Relaxed structures: Pt(001) on VN(001) (rock salt structure)

The metal film is strained to fit the substrate, and the learned potential PET-MAD placed it. DFT then relaxed the substrate's upper half and the film's two nearest planes, with the rest of the film rigid.

The substrate's slab alone (36 N and 36 V atoms), relaxed in r2SCAN+rVV10:
72
Lattice="8.682 0 0 0 8.682 0 0 0 25.6526" pbc="T T F"
N 0.011 2.893 5.5
N 2.905 2.893 5.5
N 5.799 2.893 5.5
N 0.011 5.787 5.5
N 2.905 5.787 5.5
N 5.799 5.787 5.5
N 0.011 8.681 5.5
N 2.905 8.681 5.5
N 5.799 8.681 5.5
V 1.461 1.445 5.735
V 4.355 1.445 5.735
V 7.249 1.445 5.735
V 1.461 4.339 5.735
V 4.355 4.339 5.735
V 7.249 4.339 5.735
V 1.461 7.233 5.735
V 4.355 7.233 5.735
V 7.249 7.233 5.735
V 0 0 7.63
V 2.894 0 7.63
V 5.788 0 7.63
N 1.447 1.447 7.63
N 4.341 1.447 7.63
N 7.235 1.447 7.63
V 0 2.894 7.63
V 2.894 2.894 7.63
V 5.788 2.894 7.63
N 1.447 4.341 7.63
N 4.341 4.341 7.63
N 7.235 4.341 7.63
V 0 5.788 7.63
V 2.894 5.788 7.63
V 5.788 5.788 7.63
N 1.447 7.235 7.63
N 4.341 7.235 7.63
N 7.235 7.235 7.63
N 2.802 0.045 9.687
N 2.893 2.77 9.687
N 5.794 2.893 9.711
N 0.012 3.025 9.691
N 0.102 5.742 9.688
N 5.665 5.795 9.69
N 2.943 5.885 9.686
N 8.641 8.585 9.688
N 5.92 8.676 9.687
V 4.36 1.295 9.756
V 1.27 1.443 9.792
V 7.398 1.462 9.76
V 1.631 4.342 9.802
V 4.196 4.331 9.767
V 7.228 4.494 9.772
V 7.245 7.055 9.794
V 1.45 7.234 9.802
V 4.341 7.415 9.797
V 8.68 0.128 11.609
V 0.032 2.93 11.596
V 2.822 2.919 11.593
V 5.795 2.857 11.588
V 2.89 5.687 11.609
V 5.786 5.835 11.595
V 8.588 5.778 11.61
V 5.788 8.629 11.591
V 3.029 8.67 11.609
N 1.466 1.444 11.85
N 4.365 1.452 11.824
N 7.229 1.472 11.833
N 4.346 4.304 11.825
N 7.195 4.334 11.839
N 1.451 7.247 11.783
N 1.419 4.369 11.885
N 4.333 7.202 11.873
N 7.257 7.251 11.859

The substrate's slab alone (36 N and 36 V atoms), relaxed in r2SCAN+rVV10:
72
Lattice="8.682 0 0 0 8.682 0 0 0 25.6526" pbc="T T F"
N 0.011 2.893 5.5
N 2.905 2.893 5.5
N 5.799 2.893 5.5
N 0.011 5.787 5.5
N 2.905 5.787 5.5
N 5.799 5.787 5.5
N 0.011 8.681 5.5
N 2.905 8.681 5.5
N 5.799 8.681 5.5
V 1.461 1.445 5.735
V 4.355 1.445 5.735
V 7.249 1.445 5.735
V 1.461 4.339 5.735
V 4.355 4.339 5.735
V 7.249 4.339 5.735
V 1.461 7.233 5.735
V 4.355 7.233 5.735
V 7.249 7.233 5.735
V 0 0 7.63
V 2.894 0 7.63
V 5.788 0 7.63
N 1.447 1.447 7.63
N 4.341 1.447 7.63
N 7.235 1.447 7.63
V 0 2.894 7.63
V 2.894 2.894 7.63
V 5.788 2.894 7.63
N 1.447 4.341 7.63
N 4.341 4.341 7.63
N 7.235 4.341 7.63
V 0 5.788 7.63
V 2.894 5.788 7.63
V 5.788 5.788 7.63
N 1.447 7.235 7.63
N 4.341 7.235 7.63
N 7.235 7.235 7.63
N 2.89 0.01 9.711
N 0.006 2.894 9.71
N 2.895 2.884 9.712
N 5.782 2.901 9.71
N 2.898 5.786 9.71
N 5.796 5.785 9.712
N 8.671 5.791 9.711
N 0.005 8.677 9.711
N 5.788 8.676 9.71
V 1.426 1.45 9.804
V 4.368 1.438 9.798
V 7.229 1.45 9.796
V 4.329 4.347 9.806
V 7.246 4.314 9.8
V 1.449 4.353 9.8
V 1.46 7.217 9.8
V 4.33 7.236 9.803
V 7.233 7.255 9.803
V 0.009 0.002 11.633
V 5.796 0 11.635
V 0.007 2.896 11.635
V 2.903 2.9 11.632
V 5.796 2.899 11.634
V 0.012 5.792 11.632
V 2.902 5.789 11.637
V 5.788 5.79 11.631
V 2.903 8.68 11.632
N 1.454 1.449 11.874
N 4.346 1.449 11.875
N 7.241 1.448 11.879
N 1.453 4.342 11.88
N 4.347 4.343 11.881
N 7.24 4.345 11.874
N 1.452 7.237 11.88
N 4.348 7.236 11.882
N 7.24 7.236 11.875

The strained film alone (40 Pt atoms), relaxed in r2SCAN+rVV10:
40
Lattice="8.682 0 0 0 8.682 0 0 0 25.6526" pbc="T T F"
Pt 1.869 0.721 14.108
Pt 4.474 1.59 14.108
Pt 7.078 2.458 14.108
Pt 1.001 3.326 14.108
Pt 3.606 4.194 14.108
Pt 6.21 5.062 14.108
Pt 0.133 5.931 14.108
Pt 2.737 6.799 14.108
Pt 5.342 7.667 14.108
Pt 7.947 8.535 14.108
Pt 6.21 0.723 16.053
Pt 0.133 1.592 16.053
Pt 2.737 2.46 16.053
Pt 5.342 3.328 16.053
Pt 7.947 4.196 16.053
Pt 1.869 5.064 16.053
Pt 4.474 5.933 16.053
Pt 7.078 6.801 16.053
Pt 1.001 7.669 16.053
Pt 3.606 8.537 16.053
Pt 1.87 0.727 18.023
Pt 4.474 1.595 18.023
Pt 7.079 2.463 18.023
Pt 1.002 3.331 18.023
Pt 3.606 4.199 18.023
Pt 6.211 5.068 18.023
Pt 0.133 5.936 18.023
Pt 2.738 6.804 18.023
Pt 5.343 7.672 18.023
Pt 7.947 8.54 18.023
Pt 6.211 0.727 19.986
Pt 0.134 1.595 19.986
Pt 2.738 2.463 19.986
Pt 5.343 3.331 19.986
Pt 7.947 4.199 19.986
Pt 1.87 5.068 19.986
Pt 4.475 5.936 19.986
Pt 7.079 6.804 19.986
Pt 1.002 7.672 19.986
Pt 3.606 8.54 19.986
